Relaxed structures from a DFT study of an O vacancy near the interface of SiO2 on relaxed Si0.25Ge0.75(001)

They can include metastable forms and reference structures, such as a clean host or a free molecule. Learned potentials proposed many of the starting structures, and made any amorphous part.

A reaction's end (Ge70H6O72Si66), relaxed in r2SCAN:
214
Lattice="11.2212 0 0 0 11.2212 0 0.0683 0.5976 30.4881" pbc="T T T"
O 10.598 5.534 0.1
O 11.14 0.328 0.347
O 3.574 11.136 0.438
Ge 6.676 1.183 0.498
Ge 1.673 7.426 0.469
O 5.369 9.308 0.464
Si 4.793 4.824 0.711
Si 6.677 6.386 0.718
Si 0.971 1.493 0.822
Si 10.08 10.385 0.811
Si 9.635 4.489 0.89
Si 5.886 8.377 1.715
Si 2.766 0.385 1.82
Ge 5.675 2.947 1.925
Ge 2.909 5.825 1.864
Ge 0.102 8.655 1.941
Ge 8.347 0.199 2.025
Ge 11.048 3.04 2.116
Ge 8.316 5.763 2.311
Ge 4.18 1.615 3.324
Ge 1.46 4.418 3.324
Ge 4.303 7.272 3.28
Ge 7.052 9.832 3.314
Ge 1.584 10.031 3.305
Ge 9.867 7.286 3.407
Ge 9.711 1.601 3.521
Ge 7.021 4.205 3.581
Ge 0.046 0.146 4.742
Ge 5.596 0.1 4.681
Si 2.836 3.022 4.747
Si 2.921 8.634 4.738
Ge 0.037 5.801 4.765
Ge 5.579 5.759 4.785
Si 8.487 8.629 4.813
Si 8.444 2.955 4.985
Ge 1.446 1.612 6.124
Ge 1.479 7.237 6.115
Ge 7.073 7.189 6.133
Si 4.238 9.989 6.146
Ge 7.002 1.503 6.184
Si 4.184 4.378 6.166
Si 9.871 4.399 6.192
Si 9.863 9.993 6.165
Ge 2.859 0.178 7.535
Ge 5.598 2.977 7.547
Ge 5.643 8.614 7.53
Ge 0.042 3.005 7.559
Ge 2.829 5.79 7.555
Ge 8.476 5.789 7.564
Ge 0.038 8.612 7.551
Ge 8.471 11.363 7.573
Ge 4.216 1.596 9.007
Ge 9.852 1.598 8.978
Ge 1.454 4.377 9.001
Ge 7.062 4.365 8.962
Ge 4.23 7.219 8.964
Ge 9.85 7.212 9.002
Ge 1.464 9.995 8.983
Ge 7.061 9.972 8.993
Si 2.861 3.014 10.399
Si 8.485 3.009 10.354
Ge 5.62 5.777 10.357
Ge 11.243 5.763 10.405
Si 2.865 8.612 10.379
Si 8.446 8.605 10.381
Ge 0.041 11.401 10.394
Ge 5.648 11.396 10.402
Si 9.825 9.984 11.711
Ge 1.477 1.626 11.791
Ge 7.096 1.652 11.754
Si 9.841 4.349 11.766
Si 4.232 4.396 11.759
Ge 1.481 7.183 11.766
Ge 7.032 7.203 11.754
Si 4.238 9.982 11.755
Ge 8.429 5.744 13.114
Ge 11.192 8.573 13.076
Ge 8.514 11.427 13.114
Ge 0.047 3.032 13.207
Ge 5.671 3.086 13.154
Ge 2.876 5.75 13.218
Ge 5.588 8.59 13.182
Ge 2.91 11.404 13.162
Ge 1.402 9.958 14.436
Ge 9.821 7.12 14.519
Ge 7.073 10.031 14.479
Ge 9.865 1.613 14.605
Ge 4.342 1.651 14.573
Ge 1.47 4.383 14.713
Ge 7.052 4.464 14.674
Ge 4.198 7.198 14.697
Si 8.507 8.672 15.799
Si 8.482 3.025 15.965
Si 2.666 8.591 15.952
Ge 0.104 11.386 15.957
Ge 5.768 11.416 15.978
Si 2.908 2.927 16.055
Ge 11.224 5.836 16.091
Ge 5.674 5.903 16.205
Ge 3.784 10.395 17.006
Si 2.067 0.899 17.114
Si 10.311 9.543 17.072
Si 7.255 1.574 17.325
Si 7.081 7.606 17.336
Si 0.796 7.818 17.258
Si 4.337 4.292 17.431
Ge 9.97 4.191 17.46
H 11.053 3.153 17.818
O 8.457 0.87 18.238
H 7.393 4.924 18.418
O 8.296 6.944 18.37
O 6.402 8.63 18.44
H 3.984 10.055 18.479
Si 5.595 2.634 18.584
O 3.405 5.106 18.552
O 9.78 9.83 18.63
H 8.916 7.607 18.728
O 1.887 0.817 18.773
O 4.428 1.518 18.941
O 0.865 7.628 18.904
Si 8.688 5.339 19.159
Si 8.981 11.051 19.359
O 0.953 5.122 19.579
Si 3.003 1.537 19.709
Si 2.455 4.605 19.771
O 2.442 3.023 19.86
O 9.915 6.305 19.878
O 6.175 3.082 20.029
Si 0.27 6.54 19.965
Si 6.575 9.209 19.957
O 7.649 10.413 20.039
O 9.972 0.566 20.428
O 5.14 9.72 20.521
O 8.12 4.805 20.622
Si 6.676 4.226 21.042
O 7.089 8.03 20.97
O 5.552 5.396 21.051
O 3.217 0.92 21.17
O 2.955 5.128 21.205
O 3.961 7.502 21.284
O 0.683 7.029 21.45
Si 4.211 5.967 21.729
Si 4.378 8.985 21.766
Si 10.545 11.448 21.921
O 10.088 9.916 22.132
O 0.933 11.49 22.176
O 3.076 9.798 22.251
Si 2.538 11.332 22.381
O 6.801 3.49 22.458
Si 6.916 7.993 22.593
O 5.519 8.782 22.928
O 9.831 1.199 22.995
Si 0.503 6.821 23.034
O 6.894 6.481 23.15
O 4.23 5.826 23.34
O 8.134 8.704 23.332
O 11.044 5.401 23.389
Si 9.677 9.101 23.454
O 10.713 7.907 23.647
O 3.07 0.656 23.809
O 1.917 6.968 23.797
Si 6.537 3.051 23.974
O 5.142 2.264 24.125
Si 9.28 1.915 24.338
O 7.669 1.975 24.391
O 9.8 3.42 24.351
Si 3.197 6.293 24.5
Si 10.122 4.953 24.637
Si 7.175 5.931 24.657
O 6.568 4.432 24.846
O 8.779 5.84 24.817
O 9.742 10.009 24.753
Si 4.036 1.378 24.894
O 2.789 4.995 25.357
O 3.912 7.386 25.448
O 9.79 1.169 25.683
O 3.124 2.409 25.732
O 6.524 7.009 25.695
O 4.727 11.566 25.949
O 10.957 5.09 26.008
Si 10.239 10.871 25.982
O 0.632 10.789 26.128
Si 3.192 3.86 26.421
Si 5.181 7.588 26.434
O 5.207 9.151 26.881
O 4.639 4.153 27.077
Si 4.5 10.578 27.228
O 9.581 10.254 27.33
O 2.897 10.434 27.418
Si 1.416 11.033 27.53
O 2.162 3.861 27.641
Si 10.717 5.073 27.596
O 5.002 6.688 27.77
O 1.309 1.382 27.855
O 9.214 5.587 27.939
O 10.926 3.566 28.196
Si 5.228 5.141 28.207
O 0.563 6.115 28.247
O 6.792 4.743 28.333
Si 1.166 2.878 28.42
Si 10.28 9.745 28.696
O 0.619 10.218 28.682
O 5.051 11.173 28.653
O 10.312 8.151 28.907
Si 8.058 5.43 29.055
Si 0.175 7.078 29.497
O 4.511 4.961 29.646
H 7.431 2.326 29.74
O 7.521 6.833 29.719
O 9.473 10.417 29.919
O 1.574 2.864 29.976
O 8.66 4.482 30.246
Si 5.101 11.35 30.288
H 2.745 9.044 30.423

A reaction's end (Ge70H6O72Si66), relaxed in r2SCAN:
214
Lattice="11.2212 0 0 0 11.2212 0 0.0683 0.5976 30.4881" pbc="T T T"
O 10.589 5.565 0.098
O 11.156 0.314 0.357
O 3.587 11.131 0.426
Ge 6.69 1.174 0.49
Ge 1.688 7.426 0.488
O 5.385 9.305 0.45
Si 4.812 4.832 0.709
Si 6.697 6.396 0.73
Si 0.984 1.489 0.813
Si 10.1 10.372 0.831
Si 9.643 4.499 0.883
Si 5.892 8.381 1.714
Si 2.78 0.378 1.811
Ge 5.684 2.939 1.916
Ge 2.924 5.817 1.875
Ge 8.355 0.188 2.029
Ge 0.115 8.644 1.964
Ge 11.059 3.039 2.104
Ge 8.325 5.752 2.323
Ge 4.191 1.603 3.321
Ge 1.469 4.405 3.33
Ge 4.315 7.267 3.288
Ge 7.06 9.821 3.323
Ge 1.6 10.027 3.313
Ge 9.879 7.269 3.422
Ge 9.724 1.595 3.517
Ge 7.026 4.19 3.583
Ge 0.052 0.133 4.746
Si 2.929 8.622 4.747
Ge 5.601 11.306 4.689
Si 2.843 3.001 4.751
Ge 5.585 5.741 4.793
Ge 0.045 5.781 4.779
Si 8.492 8.608 4.824
Si 8.449 2.937 4.988
Ge 1.454 1.59 6.134
Ge 1.489 7.218 6.125
Ge 7.082 7.16 6.148
Ge 7.011 1.482 6.191
Si 4.189 4.355 6.173
Si 9.874 4.375 6.203
Si 4.246 9.97 6.158
Si 9.871 9.973 6.172
Ge 5.649 8.586 7.539
Ge 2.861 0.151 7.551
Ge 0.043 2.977 7.568
Ge 5.601 2.951 7.557
Ge 2.834 5.764 7.564
Ge 8.479 5.755 7.589
Ge 0.044 8.586 7.563
Ge 8.476 11.336 7.581
Ge 4.22 1.569 9.021
Ge 9.857 1.565 8.99
Ge 7.065 4.319 8.99
Ge 1.45 4.351 9.007
Ge 4.242 7.184 8.973
Ge 9.856 7.185 9.017
Ge 7.068 9.939 9.001
Ge 1.47 9.961 9.005
Si 8.484 2.949 10.387
Si 2.853 2.989 10.403
Ge 5.625 5.742 10.378
Ge 11.24 5.727 10.423
Si 2.878 8.569 10.392
Si 8.448 8.572 10.398
Ge 0.035 11.364 10.413
Ge 5.652 11.357 10.411
Si 9.82 9.949 11.739
Ge 1.474 1.596 11.796
Ge 7.101 1.571 11.798
Si 9.828 4.312 11.784
Si 4.222 4.363 11.769
Ge 1.492 7.142 11.777
Ge 7.045 7.164 11.777
Si 4.257 9.936 11.767
Ge 5.662 3.037 13.142
Ge 11.203 8.536 13.076
Ge 2.913 11.362 13.145
Ge 0.029 2.989 13.217
Ge 2.883 5.72 13.247
Ge 8.424 5.697 13.155
Ge 5.608 8.547 13.211
Ge 8.494 11.328 13.204
Ge 1.411 9.933 14.424
Ge 9.862 7.075 14.525
Ge 4.356 1.581 14.555
Ge 9.85 1.576 14.635
Ge 7.107 9.87 14.621
Ge 1.468 4.325 14.713
Ge 6.975 4.435 14.685
Ge 4.213 7.176 14.723
Si 8.402 2.988 15.948
Si 2.687 8.588 15.945
Ge 0.089 11.321 15.949
Si 2.904 2.853 16.012
Si 8.537 8.447 15.964
Ge 5.771 11.355 15.996
Ge 11.255 5.802 16.097
Ge 5.64 5.887 16.271
Ge 3.755 10.413 17.013
Si 2.024 0.885 17.114
Si 10.316 9.491 17.122
Si 0.842 7.809 17.241
Si 7.201 1.55 17.352
Si 4.219 4.272 17.408
Ge 9.756 4.32 17.412
Si 7.272 7.245 17.604
H 10.669 3.317 18.136
O 8.405 0.905 18.305
O 4.113 7.373 18.42
O 3.095 4.896 18.48
O 6.66 8.503 18.53
H 3.97 10.126 18.503
Si 5.519 2.667 18.559
H 4.385 8.261 18.677
O 9.883 9.94 18.655
O 1.816 0.843 18.771
H 3.228 7.279 18.791
O 1.085 7.607 18.89
O 4.294 1.66 18.992
Si 8.661 5.803 18.986
Si 9.022 11.096 19.391
O 9.865 6.74 19.614
O 0.728 5.16 19.695
Si 2.872 1.584 19.754
Si 2.225 4.564 19.803
O 6.228 3.125 19.947
Si 0.23 6.687 19.934
Si 6.731 9.152 20.01
O 2.168 2.994 20.058
O 7.734 10.408 20.109
O 7.957 5.061 20.276
O 10.005 0.624 20.464
O 5.243 9.628 20.5
Si 6.664 4.323 20.92
O 5.454 5.386 20.993
O 2.847 5.221 21.132
O 7.22 8 21.053
O 3.197 0.91 21.167
O 0.537 7.173 21.442
O 3.948 7.525 21.365
Si 4.141 5.964 21.706
Si 4.457 8.99 21.787
Si 10.57 11.462 21.945
O 9.999 9.969 22.174
O 0.958 11.393 22.196
O 6.93 3.62 22.348
O 3.172 9.82 22.272
Si 2.566 11.322 22.399
Si 6.966 7.968 22.653
O 9.965 1.268 23.028
Si 0.485 6.927 23.036
O 5.592 8.803 22.951
O 6.857 6.444 23.157
O 4.183 5.741 23.309
O 10.986 5.523 23.372
O 8.186 8.595 23.453
Si 9.675 9.156 23.521
O 1.94 6.988 23.719
O 10.813 8.058 23.747
O 3.093 0.682 23.813
Si 6.591 3.081 23.838
O 5.206 2.257 23.965
O 7.725 2.01 24.256
Si 9.335 1.977 24.333
O 9.845 3.485 24.363
Si 3.188 6.298 24.465
Si 10.127 5.024 24.647
Si 7.161 5.913 24.665
Si 4.113 1.429 24.832
O 6.579 4.402 24.797
O 8.762 5.865 24.847
O 9.651 10.118 24.779
O 2.74 5.053 25.373
O 3.928 7.398 25.387
O 9.779 1.255 25.716
O 3.232 2.491 25.661
O 6.508 6.986 25.701
O 4.798 11.637 25.918
O 10.982 5.178 26.001
Si 10.215 10.948 26.003
O 0.609 10.822 26.093
Si 3.224 3.914 26.402
Si 5.171 7.617 26.405
O 5.215 9.191 26.804
O 4.666 4.253 27.04
Si 4.525 10.623 27.173
O 2.916 10.481 27.316
O 9.59 10.319 27.358
Si 1.431 11.057 27.476
O 2.217 3.853 27.637
Si 10.747 5.108 27.59
O 1.327 1.405 27.802
O 4.98 6.766 27.772
O 9.245 5.619 27.941
O 10.957 3.587 28.149
Si 5.24 5.217 28.197
O 6.806 4.822 28.308
O 0.606 6.116 28.269
Si 1.188 2.889 28.394
O 0.66 10.241 28.647
O 5.049 11.171 28.628
Si 10.32 9.767 28.691
O 10.362 8.169 28.869
Si 8.081 5.47 29.051
Si 0.199 7.093 29.503
O 4.53 5 29.634
H 7.454 2.324 29.74
O 7.551 6.867 29.733
O 9.514 10.398 29.935
O 1.571 2.851 29.955
O 8.668 4.5 30.232
Si 5.111 11.344 30.268
H 2.759 9.048 30.448

A reaction's end (Ge70H6O72Si66), relaxed in r2SCAN:
214
Lattice="11.2212 0 0 0 11.2212 0 0.0683 0.5976 30.4881" pbc="T T T"
O 10.588 5.562 0.101
O 11.157 0.316 0.357
O 3.587 11.129 0.431
Ge 6.689 1.174 0.493
Ge 1.688 7.425 0.492
O 5.386 9.304 0.45
Si 4.811 4.831 0.71
Si 6.695 6.394 0.731
Si 0.986 1.49 0.812
Si 10.101 10.374 0.833
Si 9.642 4.497 0.886
Si 5.892 8.381 1.715
Si 2.78 0.378 1.815
Ge 5.684 2.938 1.918
Ge 2.923 5.816 1.877
Ge 8.356 0.188 2.031
Ge 0.115 8.645 1.966
Ge 11.059 3.038 2.105
Ge 8.324 5.753 2.325
Ge 4.191 1.604 3.324
Ge 1.469 4.404 3.332
Ge 4.316 7.267 3.289
Ge 7.06 9.821 3.324
Ge 1.599 10.028 3.316
Ge 9.878 7.269 3.424
Ge 9.724 1.595 3.519
Ge 7.026 4.19 3.585
Ge 0.052 0.133 4.748
Si 2.929 8.622 4.748
Ge 5.601 11.306 4.69
Si 2.842 3.001 4.754
Ge 5.585 5.742 4.794
Ge 0.045 5.781 4.78
Si 8.491 8.608 4.825
Si 8.449 2.938 4.989
Ge 1.453 1.59 6.136
Ge 1.489 7.219 6.127
Ge 7.082 7.16 6.149
Ge 7.011 1.482 6.193
Si 4.189 4.356 6.175
Si 9.874 4.376 6.204
Si 4.245 9.97 6.16
Si 9.871 9.973 6.173
Ge 5.649 8.586 7.54
Ge 2.86 0.151 7.552
Ge 0.042 2.977 7.57
Ge 5.601 2.951 7.558
Ge 2.834 5.765 7.566
Ge 8.479 5.755 7.59
Ge 0.043 8.587 7.565
Ge 8.476 11.336 7.583
Ge 4.22 1.568 9.023
Ge 9.856 1.565 8.992
Ge 7.064 4.319 8.992
Ge 1.45 4.351 9.007
Ge 4.242 7.186 8.976
Ge 9.856 7.185 9.018
Ge 7.068 9.938 9.002
Ge 1.47 9.962 9.007
Si 8.482 2.949 10.389
Si 2.853 2.989 10.404
Ge 5.625 5.743 10.38
Ge 11.241 5.727 10.423
Si 2.878 8.571 10.395
Si 8.448 8.573 10.399
Ge 0.036 11.366 10.415
Ge 5.651 11.355 10.412
Si 9.82 9.949 11.739
Ge 1.475 1.597 11.8
Ge 7.099 1.569 11.798
Si 9.829 4.312 11.782
Si 4.222 4.362 11.77
Ge 1.492 7.142 11.777
Ge 7.045 7.165 11.779
Si 4.255 9.939 11.773
Ge 5.658 3.034 13.143
Ge 11.206 8.538 13.074
Ge 11.249 2.991 13.218
Ge 2.883 5.72 13.248
Ge 8.428 5.699 13.154
Ge 5.606 8.546 13.213
Ge 8.493 11.327 13.203
Ge 2.911 11.364 13.153
Ge 1.415 9.925 14.428
Ge 9.866 7.078 14.523
Ge 4.352 1.586 14.567
Ge 9.851 1.575 14.633
Ge 7.105 9.871 14.621
Ge 1.462 4.332 14.716
Ge 6.983 4.426 14.676
Ge 4.212 7.173 14.726
Si 8.407 2.986 15.948
Ge 0.085 11.317 15.945
Si 2.884 2.853 16.023
Si 8.538 8.446 15.957
Si 2.692 8.586 15.956
Ge 5.77 11.354 16.002
Ge 0.035 5.814 16.104
Ge 5.658 5.88 16.258
Ge 3.761 10.406 17.02
Si 2.022 0.867 17.113
Si 10.309 9.493 17.12
Si 0.844 7.826 17.252
Si 7.208 1.547 17.353
Si 4.238 4.253 17.396
Ge 9.759 4.323 17.409
Si 7.276 7.248 17.601
H 10.674 3.322 18.137
O 4.13 7.458 18.245
O 8.409 0.907 18.31
O 3.177 4.961 18.518
H 3.598 6.706 18.541
O 6.707 8.523 18.517
H 3.968 10.127 18.509
Si 5.519 2.645 18.559
O 9.873 9.936 18.655
O 1.816 0.813 18.774
O 1.045 7.649 18.902
H 4.01 8.145 18.907
O 4.302 1.624 18.983
Si 8.655 5.797 18.984
Si 9.019 11.094 19.396
O 9.857 6.717 19.638
Si 2.874 1.573 19.736
O 0.759 5.184 19.668
Si 2.246 4.578 19.801
Si 0.226 6.699 19.934
O 2.179 3.002 19.971
O 6.184 3.128 19.958
Si 6.732 9.155 19.998
O 7.729 10.417 20.122
O 7.938 5.047 20.262
O 10.005 0.621 20.467
O 5.237 9.622 20.484
Si 6.647 4.325 20.92
O 5.448 5.405 21
O 7.211 7.999 21.045
O 3.179 0.948 21.177
O 2.849 5.178 21.166
O 3.914 7.521 21.296
O 0.537 7.159 21.45
Si 4.128 5.974 21.709
Si 4.437 8.979 21.756
Si 10.565 11.46 21.949
O 3.162 9.825 22.237
O 9.996 9.966 22.177
O 0.952 11.394 22.201
O 6.917 3.621 22.346
Si 2.561 11.327 22.394
Si 6.951 7.962 22.642
O 5.551 8.757 22.932
O 9.959 1.265 23.033
Si 0.464 6.918 23.042
O 6.882 6.437 23.148
O 4.184 5.807 23.315
O 10.98 5.506 23.379
O 8.144 8.635 23.448
Si 9.65 9.155 23.519
O 1.914 7 23.738
O 10.763 8.032 23.74
O 3.096 0.665 23.815
Si 6.583 3.079 23.835
O 5.198 2.255 23.96
O 7.716 2.007 24.253
Si 9.325 1.971 24.337
O 9.833 3.479 24.378
Si 3.172 6.32 24.478
Si 10.12 5.018 24.657
Si 7.157 5.911 24.663
Si 4.11 1.424 24.832
O 6.569 4.402 24.792
O 9.649 10.108 24.784
O 8.756 5.861 24.864
O 2.744 5.049 25.359
O 3.9 7.412 25.417
O 9.765 1.246 25.72
O 3.228 2.489 25.657
O 6.487 6.987 25.686
O 4.798 11.638 25.92
O 10.982 5.175 26.006
Si 10.209 10.941 26.006
O 0.604 10.823 26.095
Si 3.222 3.914 26.396
Si 5.163 7.621 26.412
O 5.218 9.194 26.811
O 4.662 4.256 27.038
Si 4.524 10.625 27.176
O 2.914 10.482 27.314
O 9.586 10.312 27.361
Si 1.428 11.056 27.476
O 2.212 3.854 27.629
Si 10.747 5.106 27.595
O 1.327 1.404 27.801
O 4.987 6.766 27.779
O 9.245 5.617 27.945
O 10.957 3.585 28.155
Si 5.24 5.215 28.198
O 6.805 4.817 28.308
O 0.606 6.115 28.273
Si 1.189 2.889 28.394
O 0.659 10.241 28.648
O 5.044 11.175 28.631
Si 10.32 9.765 28.695
O 10.362 8.167 28.874
Si 8.079 5.466 29.053
Si 0.199 7.092 29.507
O 4.53 4.997 29.635
H 7.452 2.323 29.741
O 7.549 6.864 29.734
O 9.515 10.398 29.937
O 1.576 2.85 29.954
O 8.667 4.498 30.235
Si 5.11 11.344 30.271
H 2.759 9.047 30.449

A reaction's end (Ge70H6O72Si66), relaxed in r2SCAN:
214
Lattice="11.2212 0 0 0 11.2212 0 0.0683 0.5976 30.4881" pbc="T T T"
O 10.542 5.572 0.101
O 11.137 0.346 0.35
O 3.564 11.138 0.434
Ge 6.669 1.181 0.514
Ge 1.655 7.423 0.482
O 5.351 9.303 0.478
Si 4.78 4.802 0.715
Si 6.661 6.377 0.714
Si 0.968 1.51 0.841
Si 10.087 10.396 0.831
Si 9.613 4.497 0.895
Si 5.87 8.364 1.721
Si 2.757 0.379 1.822
Ge 5.663 2.937 1.943
Ge 2.891 5.811 1.864
Ge 8.338 0.194 2.036
Ge 0.092 8.654 1.958
Ge 11.028 3.048 2.124
Ge 8.289 5.756 2.321
Ge 4.163 1.604 3.333
Ge 1.442 4.414 3.334
Ge 4.284 7.257 3.281
Ge 7.037 9.821 3.318
Ge 1.575 10.028 3.313
Ge 9.846 7.279 3.412
Ge 9.693 1.6 3.528
Ge 7.002 4.196 3.594
Ge 0.024 0.137 4.743
Si 2.901 8.62 4.74
Ge 5.575 11.305 4.687
Si 2.812 3.008 4.752
Ge 5.552 5.743 4.79
Ge 0.013 5.793 4.772
Si 8.463 8.615 4.82
Si 8.42 2.943 4.995
Ge 1.419 1.599 6.127
Ge 1.454 7.228 6.12
Ge 7.045 7.17 6.134
Si 4.213 9.973 6.149
Ge 6.977 1.488 6.19
Si 4.157 4.363 6.17
Si 9.845 4.387 6.198
Si 9.839 9.982 6.165
Ge 2.825 0.158 7.535
Ge 5.61 8.589 7.528
Ge 5.566 2.959 7.55
Ge 11.232 2.985 7.561
Ge 2.8 5.774 7.556
Ge 8.441 5.77 7.569
Ge 11.229 8.598 7.555
Ge 8.443 11.343 7.575
Ge 4.179 1.574 9.005
Ge 9.819 1.58 8.982
Ge 7.026 4.343 8.969
Ge 1.421 4.36 8.993
Ge 4.196 7.201 8.97
Ge 9.814 7.196 8.998
Ge 7.029 9.941 8.982
Ge 1.429 9.98 8.991
Si 2.82 2.995 10.39
Si 8.443 2.979 10.359
Ge 11.202 5.739 10.39
Ge 5.585 5.758 10.364
Si 2.824 8.591 10.384
Si 8.405 8.58 10.38
Ge 5.607 11.356 10.383
Ge 11.22 11.38 10.405
Ge 7.048 1.593 11.737
Si 9.771 9.961 11.716
Ge 1.438 1.614 11.791
Si 9.801 4.332 11.754
Si 4.185 4.375 11.752
Ge 1.425 7.161 11.755
Ge 6.998 7.181 11.766
Si 4.207 9.955 11.755
Ge 5.62 3.026 13.11
Ge 8.398 5.712 13.12
Ge 11.126 8.539 13.072
Ge 2.875 11.382 13.147
Ge 8.446 11.38 13.135
Ge 11.214 3.018 13.201
Ge 2.824 5.739 13.201
Ge 5.548 8.561 13.195
Ge 1.353 9.937 14.391
Ge 9.755 7.106 14.549
Ge 7.03 9.973 14.538
Ge 4.296 1.633 14.569
Ge 9.813 1.583 14.591
Ge 7.007 4.374 14.615
Ge 1.413 4.38 14.696
Ge 4.161 7.152 14.689
Si 2.632 8.598 15.907
Si 8.418 8.572 15.904
Ge 11.255 11.336 15.901
Si 2.829 2.908 16.021
Si 8.415 2.97 15.959
Ge 5.718 11.407 16.003
Ge 5.66 5.773 16.117
Ge 11.202 5.852 16.104
Ge 3.652 10.466 16.953
Si 1.94 0.93 17.087
Si 10.246 9.532 17.083
Si 0.782 7.868 17.24
Si 6.737 7.657 17.342
Si 7.206 1.562 17.386
Ge 9.911 4.18 17.416
Si 4.25 4.282 17.364
O 5.176 8.187 17.473
H 10.953 3.157 17.902
H 4.987 8.785 18.209
O 8.406 0.947 18.371
O 3.318 5.159 18.448
H 7.762 6.059 18.381
H 3.815 10.155 18.455
Si 5.492 2.645 18.568
O 9.907 9.997 18.63
O 1.78 0.851 18.753
O 7.287 8.323 18.756
O 0.945 7.755 18.898
O 4.323 1.555 18.97
Si 8.863 5.421 19.176
Si 9.088 11.14 19.424
O 0.909 5.271 19.635
Si 2.866 1.621 19.679
O 2.284 3.107 19.728
Si 2.406 4.688 19.706
O 9.894 6.567 19.714
O 6.093 3.155 19.99
Si 0.272 6.725 19.951
Si 7.023 9.08 20.14
O 7.86 10.449 20.227
O 5.45 9.472 20.409
O 10.109 0.63 20.486
O 8.142 4.729 20.467
Si 6.695 4.234 21.01
O 3.038 5.123 21.118
O 5.654 5.473 21.072
O 3.06 1.11 21.184
O 4 7.505 21.308
O 7.473 8.028 21.284
O 0.59 7.169 21.47
Si 4.26 5.967 21.713
Si 4.557 8.969 21.686
O 3.305 9.901 22.05
Si 10.598 11.421 21.981
O 9.937 9.958 22.206
O 0.978 11.266 22.249
O 6.851 3.505 22.428
Si 2.597 11.332 22.352
Si 7.018 8.002 22.829
O 5.601 8.806 22.941
O 10.012 1.258 23.048
Si 0.505 6.928 23.065
O 4.232 5.777 23.318
O 6.886 6.473 23.307
O 11.016 5.521 23.413
Si 9.681 9.174 23.589
O 8.161 8.678 23.716
O 3.141 0.609 23.795
O 1.96 6.992 23.757
O 10.796 8.042 23.751
Si 6.606 3.016 23.945
O 5.218 2.213 24.103
O 7.753 1.941 24.321
Si 9.368 1.967 24.346
O 9.801 3.498 24.307
Si 3.217 6.284 24.477
Si 10.146 5.007 24.673
Si 7.199 5.883 24.785
O 9.822 10.185 24.794
Si 4.088 1.358 24.882
O 6.643 4.358 24.874
O 8.804 5.868 24.938
O 2.782 4.999 25.341
O 3.954 7.362 25.43
O 9.874 1.312 25.744
O 3.172 2.416 25.686
O 6.526 6.917 25.847
O 11.004 5.074 26.032
Si 10.306 11.006 26.047
O 4.748 11.554 25.967
O 0.692 10.875 26.186
Si 3.208 3.86 26.397
Si 5.165 7.558 26.492
O 5.222 9.13 26.901
O 4.652 4.171 27.051
Si 4.53 10.566 27.249
O 9.626 10.363 27.369
O 2.933 10.403 27.459
O 2.191 3.856 27.629
Si 10.737 5.054 27.619
Si 1.474 11.044 27.596
O 4.909 6.687 27.834
O 1.416 1.386 27.949
O 9.226 5.559 27.946
O 10.96 3.547 28.212
Si 5.206 5.134 28.223
O 6.782 4.772 28.322
O 0.571 6.099 28.282
Si 1.213 2.894 28.456
Si 10.306 9.771 28.712
O 0.651 10.226 28.726
O 5.083 11.172 28.665
O 10.327 8.168 28.857
Si 8.057 5.432 29.055
Si 0.158 7.09 29.502
O 4.506 4.894 29.66
O 7.524 6.837 29.722
H 7.415 2.325 29.752
O 9.488 10.403 29.947
O 1.59 2.919 30.019
O 8.644 4.479 30.25
Si 5.1 11.349 30.303
H 2.735 9.034 30.438
